Relaxed surfaces of Bi2WO6 (P212121)

Miller indices refer to the conventional cell with roughly a = 5.4 Å, b = 9.3 Å, c = 10.3 Å. A slab's termination, or an adsorbate's site, needn't be the most stable one. Unless it was free, the lattice is the bulk crystal's, which may come from another functional.

A (101) slab (16 Bi, 48 O and 8 W atoms), relaxed in r2SCAN with the first 30 atoms held:
72
Lattice="9.275 0 0 0 11.6455 0 0 0 24.1793" pbc="T T F"
W 4.626 0.558 10.334
O 5.106 4.861 10.338
O 3.237 2.044 10.357
O 5.889 10.875 10.541
O 8.023 5.257 10.648
Bi 8.222 7.655 10.658
O 8.806 11.356 10.688
Bi 1.053 1.746 10.824
O 1.239 4.119 10.761
O 6.038 7.442 11.17
Bi 6.678 3.255 11.363
O 3.399 11.433 11.539
O 3.571 6.763 11.6
Bi 2.597 8.961 11.587
O 5.545 1.358 12.034
O 0.908 7.392 12.145
O 8.208 1.986 12.579
O 8.036 8.962 12.64
Bi 7.235 11.435 12.592
Bi 2.04 5.495 12.816
O 1.4 1.307 13.01
O 5.876 4.63 13.418
Bi 5.691 7.003 13.356
Bi 3.584 1.094 13.521
O 3.386 3.492 13.532
O 4.169 9.039 13.491
O 1.252 9.52 13.638
O 0.469 3.888 13.841
O 7.875 6.706 13.823
W 9.264 8.191 13.845
O 0.383 9.658 7.515
O 7.652 4.6 7.919
Bi 7.196 2.091 8.009
O 7.655 11.635 8.123
O 1.033 3.889 8.158
Bi 1.706 8.117 8.189
O 5.754 7.182 8.629
O 1.047 0.408 8.7
Bi 5.659 9.541 8.697
O 4.191 11.603 8.731
O 0.252 6.524 8.806
W 9.106 10.791 8.939
O 3.146 6.154 9.016
W 8.94 4.77 9.092
Bi 2.927 3.922 9.181
O 7.666 9.238 9.295
O 5.757 2.03 9.52
O 8.337 2.769 9.64
O 3.901 8.616 9.714
O 1.042 9.181 9.888
W 4.703 6.596 9.978
W 0.065 2.154 14.201
O 5.68 11.214 14.291
O 8.539 0.133 14.466
O 3.699 5.98 14.539
O 1.119 6.719 14.66
O 3.029 11.157 14.885
Bi 7.564 4.828 14.998
W 4.303 3.98 15.087
O 7.783 2.596 15.163
W 4.469 9.604 15.241
O 4.889 2.225 15.374
O 8.828 8.792 15.448
O 5.685 8.342 15.479
Bi 1.022 10.854 15.482
O 1.116 1.568 15.55
Bi 6.343 0.632 15.99
O 5.67 4.861 16.022
O 3.017 8.76 16.056
Bi 2.558 6.659 16.171
O 3.014 4.149 16.261
O 5.02 10.737 16.665

A (101) slab with OH added as an adsorbate (16 Bi, 1 H, 49 O and 8 W atoms, net moment 1 μB), relaxed in r2SCAN with the first 36 atoms held:
74
Lattice="9.275 0 0 0 11.6455 0 0 0 24.1793" pbc="T T F"
O 0.383 9.658 6.265
O 7.652 4.6 6.669
Bi 7.196 2.091 6.759
O 1.033 3.889 6.908
Bi 1.706 8.117 6.939
O 7.655 11.635 6.873
O 1.047 0.408 7.45
O 5.754 7.182 7.379
Bi 5.659 9.541 7.447
O 4.191 11.603 7.481
O 0.252 6.524 7.556
W 9.106 10.791 7.689
W 8.94 4.77 7.842
O 3.146 6.154 7.766
Bi 2.927 3.922 7.931
O 7.666 9.238 8.045
O 5.757 2.03 8.27
O 8.337 2.769 8.39
O 3.901 8.616 8.464
O 1.042 9.181 8.638
W 4.703 6.596 8.728
W 4.626 0.558 9.084
O 3.237 2.044 9.107
O 5.106 4.861 9.088
O 5.889 10.875 9.291
O 8.023 5.257 9.398
Bi 8.222 7.655 9.408
O 8.806 11.356 9.438
O 1.239 4.119 9.511
Bi 1.053 1.746 9.574
O 6.038 7.442 9.92
Bi 6.678 3.255 10.113
Bi 2.597 8.961 10.337
O 3.399 11.433 10.289
O 3.571 6.763 10.35
O 5.545 1.358 10.784
O 0.841 7.261 10.959
O 8.254 1.868 11.171
Bi 7.357 11.364 11.291
Bi 1.998 5.355 11.457
O 7.98 8.875 11.477
O 1.601 1.781 11.645
O 3.775 3.8 11.989
O 4.436 9.217 11.988
Bi 3.722 1.241 12.197
Bi 5.566 7.436 12.153
O 6.24 4.338 12.435
O 1.249 9.385 12.406
W 9.229 8.072 12.644
O 9.028 0.031 12.732
O 0.229 3.865 12.654
O 7.771 6.671 12.709
W 0.086 2.046 12.908
O 3.923 6.298 13.126
O 5.863 11.432 13.294
O 1.112 6.621 13.443
O 3.177 11.134 13.41
W 4.516 4.122 13.676
O 7.811 2.244 13.935
Bi 7.699 4.845 13.865
O 5.832 8.588 14.01
O 4.74 2.4 14.125
W 4.545 9.904 14.058
O 1.201 1.53 14.211
Bi 1.018 10.771 14.2
O 8.899 8.739 14.259
O 2.965 4.464 14.57
O 3.145 8.867 14.63
O 5.687 5.014 14.814
Bi 2.691 6.678 14.831
Bi 6.447 0.804 15.068
H 7.834 10.219 15.373
O 8.136 11.138 15.441
O 4.988 10.674 15.607

A (101) slab with OH added as an adsorbate (16 Bi, 1 H, 49 O and 8 W atoms, net moment 1 μB), relaxed in r2SCAN with the first 36 atoms held:
74
Lattice="9.275 0 0 0 11.6455 0 0 0 24.1793" pbc="T T F"
O 0.383 9.658 6.265
O 7.652 4.6 6.669
Bi 7.196 2.091 6.759
O 1.033 3.889 6.908
Bi 1.706 8.117 6.939
O 7.655 11.635 6.873
O 1.047 0.408 7.45
O 5.754 7.182 7.379
Bi 5.659 9.541 7.447
O 4.191 11.603 7.481
O 0.252 6.524 7.556
W 9.106 10.791 7.689
W 8.94 4.77 7.842
O 3.146 6.154 7.766
Bi 2.927 3.922 7.931
O 7.666 9.238 8.045
O 5.757 2.03 8.27
O 8.337 2.769 8.39
O 3.901 8.616 8.464
O 1.042 9.181 8.638
W 4.703 6.596 8.728
W 4.626 0.558 9.084
O 3.237 2.044 9.107
O 5.106 4.861 9.088
O 5.889 10.875 9.291
O 8.023 5.257 9.398
Bi 8.222 7.655 9.408
O 8.806 11.356 9.438
O 1.239 4.119 9.511
Bi 1.053 1.746 9.574
O 6.038 7.442 9.92
Bi 6.678 3.255 10.113
Bi 2.597 8.961 10.337
O 3.399 11.433 10.289
O 3.571 6.763 10.35
O 5.545 1.358 10.784
O 0.8 7.266 11.005
O 8.238 1.902 11.118
Bi 7.378 11.415 11.258
O 7.975 8.95 11.421
Bi 1.844 5.241 11.56
O 1.55 1.738 11.683
O 4.26 9.026 11.934
Bi 5.407 7.274 12.114
Bi 3.732 1.269 12.206
O 3.614 3.737 12.243
O 1.152 9.507 12.324
O 6.093 4.587 12.53
O 0.174 3.938 12.552
W 9.144 8.064 12.587
O 7.744 6.762 12.668
O 8.847 0.197 13.008
W 0.118 2.046 12.961
O 5.67 11.236 13.048
O 3.922 6.189 13.356
O 1.117 6.631 13.423
O 3.114 11.181 13.395
O 7.785 2.535 13.948
W 4.451 4.155 13.891
Bi 7.704 4.876 13.891
O 5.661 8.491 14.019
W 4.645 9.998 13.975
O 4.836 2.314 14.152
Bi 1.229 10.535 14.18
O 1.239 1.813 14.269
O 8.983 8.712 14.254
O 2.942 8.974 14.54
O 3.025 4.419 14.898
Bi 2.602 6.881 14.884
Bi 6.438 1.225 15.115
O 5.751 4.769 15.053
O 4.949 10.704 15.548
H 6.059 3.386 16.461
O 6.363 2.501 16.723

A (101) slab (16 Bi, 48 O and 8 W atoms), relaxed in r2SCAN with the first 36 atoms held:
72
Lattice="9.275 0 0 0 11.6455 0 0 0 24.1793" pbc="T T F"
O 0.383 9.658 6.265
O 7.652 4.6 6.669
Bi 7.196 2.091 6.759
O 1.033 3.889 6.908
Bi 1.706 8.117 6.939
O 7.655 11.635 6.873
O 1.047 0.408 7.45
O 5.754 7.182 7.379
Bi 5.659 9.541 7.447
O 4.191 11.603 7.481
O 0.252 6.524 7.556
W 9.106 10.791 7.689
W 8.94 4.77 7.842
O 3.146 6.154 7.766
Bi 2.927 3.922 7.931
O 7.666 9.238 8.045
O 5.757 2.03 8.27
O 8.337 2.769 8.39
O 3.901 8.616 8.464
O 1.042 9.181 8.638
W 4.703 6.596 8.728
W 4.626 0.558 9.084
O 3.237 2.044 9.107
O 5.106 4.861 9.088
O 5.889 10.875 9.291
O 8.023 5.257 9.398
Bi 8.222 7.655 9.408
O 8.806 11.356 9.438
O 1.239 4.119 9.511
Bi 1.053 1.746 9.574
O 6.038 7.442 9.92
Bi 6.678 3.255 10.113
Bi 2.597 8.961 10.337
O 3.399 11.433 10.289
O 3.571 6.763 10.35
O 5.545 1.358 10.784
O 0.884 7.297 10.978
O 8.259 1.865 11.173
Bi 7.364 11.371 11.271
Bi 1.967 5.392 11.527
O 7.958 8.882 11.482
O 1.535 1.579 11.667
Bi 5.515 7.282 12.126
O 4.417 9.183 12.097
Bi 3.673 1.199 12.179
O 3.655 3.668 12.223
O 1.208 9.409 12.413
O 6.152 4.353 12.482
O 0.288 3.852 12.64
O 7.899 6.587 12.621
W 9.144 8.03 12.658
W 0.083 2.046 12.941
O 8.814 0.057 12.99
O 3.819 6.128 13.22
O 5.799 11.358 13.158
O 3.079 11.141 13.399
O 1.133 6.617 13.468
W 4.471 4.079 13.845
O 7.782 2.38 13.919
Bi 7.681 4.797 13.866
W 4.522 9.789 13.999
Bi 1.127 10.687 14.131
O 1.204 1.595 14.237
O 5.726 8.488 14.189
O 4.845 2.294 14.274
O 8.83 8.714 14.253
O 3.049 8.867 14.648
Bi 6.307 0.82 14.852
O 3.034 4.345 14.875
O 5.704 4.982 14.895
Bi 2.653 6.674 14.885
O 4.897 10.825 15.465

A (101) slab (16 Bi, 48 O and 8 W atoms), relaxed in HSE06+D4 with the first 36 atoms held:
72
Lattice="9.275 0 0 0 11.6455 0 0 0 24.1793" pbc="T T F"
O 0.383 9.658 6.265
O 7.652 4.6 6.669
Bi 7.196 2.091 6.759
O 1.033 3.889 6.908
Bi 1.706 8.117 6.939
O 7.655 11.635 6.873
O 1.047 0.408 7.45
O 5.754 7.182 7.379
Bi 5.659 9.541 7.447
O 4.191 11.603 7.481
O 0.252 6.524 7.556
W 9.106 10.791 7.689
W 8.94 4.77 7.842
O 3.146 6.154 7.766
Bi 2.927 3.922 7.931
O 7.666 9.238 8.045
O 5.757 2.03 8.27
O 8.337 2.769 8.39
O 3.901 8.616 8.464
O 1.042 9.181 8.638
W 4.703 6.596 8.728
W 4.626 0.558 9.084
O 3.237 2.044 9.107
O 5.106 4.861 9.088
O 5.889 10.875 9.291
O 8.023 5.257 9.398
Bi 8.222 7.655 9.408
O 8.806 11.356 9.438
O 1.239 4.119 9.511
Bi 1.053 1.746 9.574
O 6.038 7.442 9.92
Bi 6.678 3.255 10.113
Bi 2.597 8.961 10.337
O 3.399 11.433 10.289
O 3.571 6.763 10.35
O 5.545 1.358 10.784
O 0.896 7.289 10.927
O 8.254 1.847 11.14
Bi 7.379 11.384 11.227
O 7.98 8.859 11.443
Bi 1.978 5.413 11.455
O 1.541 1.59 11.64
Bi 3.669 1.199 12.131
O 3.68 3.704 12.129
Bi 5.517 7.326 12.095
O 4.417 9.173 12.051
O 6.2 4.3 12.384
O 1.226 9.367 12.37
O 0.27 3.811 12.608
O 7.939 6.558 12.568
W 9.155 8.007 12.615
O 8.879 0.025 12.887
W 0.082 2.02 12.909
O 3.826 6.15 13.134
O 5.785 11.376 13.137
O 3.074 11.133 13.318
O 1.151 6.628 13.419
W 4.476 4.107 13.739
Bi 7.69 4.775 13.765
O 7.771 2.3 13.865
W 4.524 9.82 13.957
O 5.743 8.552 14.144
Bi 1.136 10.664 14.05
O 1.182 1.586 14.21
O 4.852 2.336 14.192
O 8.819 8.705 14.185
O 3.067 8.864 14.58
O 5.706 5.04 14.748
Bi 6.263 0.862 14.805
O 3.054 4.35 14.771
Bi 2.683 6.688 14.8
O 4.84 10.845 15.42

A (101) slab with OH added as an adsorbate (16 Bi, 1 H, 49 O and 8 W atoms, net moment 1 μB), relaxed in HSE06+D4 with the first 36 atoms held:
74
Lattice="9.275 0 0 0 11.6455 0 0 0 24.1793" pbc="T T F"
O 0.383 9.658 6.265
O 7.652 4.6 6.669
Bi 7.196 2.091 6.759
O 1.033 3.889 6.908
Bi 1.706 8.117 6.939
O 7.655 11.635 6.873
O 1.047 0.408 7.45
O 5.754 7.182 7.379
Bi 5.659 9.541 7.447
O 4.191 11.603 7.481
O 0.252 6.524 7.556
W 9.106 10.791 7.689
W 8.94 4.77 7.842
O 3.146 6.154 7.766
Bi 2.927 3.922 7.931
O 7.666 9.238 8.045
O 5.757 2.03 8.27
O 8.337 2.769 8.39
O 3.901 8.616 8.464
O 1.042 9.181 8.638
W 4.703 6.596 8.728
W 4.626 0.558 9.084
O 3.237 2.044 9.107
O 5.106 4.861 9.088
O 5.889 10.875 9.291
O 8.023 5.257 9.398
Bi 8.222 7.655 9.408
O 8.806 11.356 9.438
O 1.239 4.119 9.511
Bi 1.053 1.746 9.574
O 6.038 7.442 9.92
Bi 6.678 3.255 10.113
Bi 2.597 8.961 10.337
O 3.399 11.433 10.289
O 3.571 6.763 10.35
O 5.545 1.358 10.784
O 0.844 7.25 10.917
O 8.256 1.864 11.136
Bi 7.38 11.369 11.236
Bi 2.001 5.373 11.401
O 8.004 8.875 11.424
O 1.597 1.759 11.619
O 3.782 3.815 11.922
O 4.415 9.195 11.928
Bi 5.554 7.459 12.113
Bi 3.718 1.231 12.158
O 6.256 4.318 12.349
O 1.244 9.363 12.367
O 0.235 3.834 12.618
O 7.754 6.674 12.637
W 9.229 8.063 12.6
O 9.048 0.018 12.657
W 0.079 2.038 12.869
O 3.939 6.317 13.054
O 5.815 11.424 13.244
O 1.111 6.631 13.393
O 3.158 11.13 13.357
W 4.521 4.132 13.587
Bi 7.684 4.857 13.772
O 7.799 2.199 13.87
O 5.827 8.617 13.937
W 4.531 9.914 14.005
O 4.757 2.431 14.053
Bi 1.016 10.775 14.124
O 1.175 1.514 14.173
O 8.867 8.723 14.191
O 2.985 4.475 14.483
O 3.145 8.855 14.545
O 5.697 5.049 14.697
Bi 2.707 6.682 14.748
Bi 6.438 0.792 14.986
H 7.811 10.202 15.268
O 8.102 11.122 15.335
O 4.948 10.656 15.554
